Relaxed surfaces of Mn3Ni (P63/mmc)

Miller indices refer to the conventional cell with roughly a = 5.2 Å, c = 4.2 Å. A slab's termination, or an adsorbate's site, needn't be the most stable one. Unless it was free, the lattice is the bulk crystal's, which may come from another functional.

A (0001) slab (18 Mn and 6 Ni atoms, net moment 22.4 μB), relaxed in r2SCAN:
24
Lattice="5.2543 0 0 -2.572 4.5817 0 0 0 25.0522" pbc="T T F"
Mn 0.391 1.325 7.126
Mn -0.879 3.599 7.144
Mn 1.725 3.604 7.126
Ni 3.027 1.312 7.286
Mn 1.913 0.455 9.328
Mn 4.479 0.462 9.313
Ni 0.579 2.745 9.287
Mn 3.229 2.703 9.328
Mn 0.447 1.319 11.472
Ni 3.104 1.267 11.476
Mn -0.799 3.552 11.47
Mn 1.758 3.559 11.472
Mn 1.909 0.463 13.634
Mn 4.466 0.469 13.635
Mn 3.22 2.703 13.634
Ni 0.563 2.754 13.63
Mn 0.438 1.318 15.777
Ni 3.088 1.276 15.819
Mn -0.812 3.559 15.794
Mn 1.754 3.566 15.777
Ni 0.643 2.708 17.819
Mn 1.945 0.415 17.98
Mn 4.55 0.42 17.96
Mn 3.279 2.694 17.98

A (20-21) slab (36 Mn and 12 Ni atoms, net moment 47.2 μB), relaxed in r2SCAN:
48
Lattice="5.2543 0 0 -2.572 9.76 0 0 0 24.707" pbc="T T F"
Mn 2.713 0.359 6.991
Mn -0.841 5.375 7.106
Mn 1.743 5.482 7.199
Mn 2.875 7.887 7.154
Ni 0.124 0.616 7.35
Mn 3.938 2.731 7.399
Mn 1.315 2.822 7.378
Ni 0.199 7.625 7.553
Mn 1.458 9.183 9.141
Mn 2.824 4.237 9.203
Ni 0.157 4.288 9.154
Mn -1.091 9.203 9.188
Mn -1.286 6.579 9.401
Ni 2.607 1.696 9.455
Mn -0.03 1.776 9.451
Mn 1.329 6.575 9.472
Mn 1.453 3.212 11.2
Mn 3.998 3.208 11.205
Ni 0.092 8.08 11.187
Mn 2.745 8.068 11.242
Mn -0.05 5.521 11.429
Mn 1.27 0.604 11.507
Mn 3.822 0.606 11.483
Ni 2.617 5.487 11.479
Ni 2.638 2.122 13.228
Mn -1.27 7.006 13.2
Mn 1.432 7.003 13.224
Mn 0.05 2.088 13.277
Mn 1.256 4.401 13.502
Mn 3.801 4.397 13.507
Mn -0.063 9.302 13.465
Ni 2.59 9.289 13.52
Mn 3.925 1.035 15.235
Mn 1.286 1.03 15.306
Mn 0.03 5.834 15.256
Ni 2.647 5.914 15.252
Mn 2.43 3.373 15.504
Mn -1.481 8.166 15.519
Ni -0.157 3.322 15.553
Mn 1.224 8.186 15.566
Ni 2.484 9.744 17.154
Mn 3.939 4.787 17.329
Mn 1.316 4.878 17.308
Ni -0.124 6.993 17.357
Mn 3.512 2.127 17.508
Mn 0.841 2.234 17.601
Mn -0.193 9.482 17.552
Mn 2.541 7.25 17.716
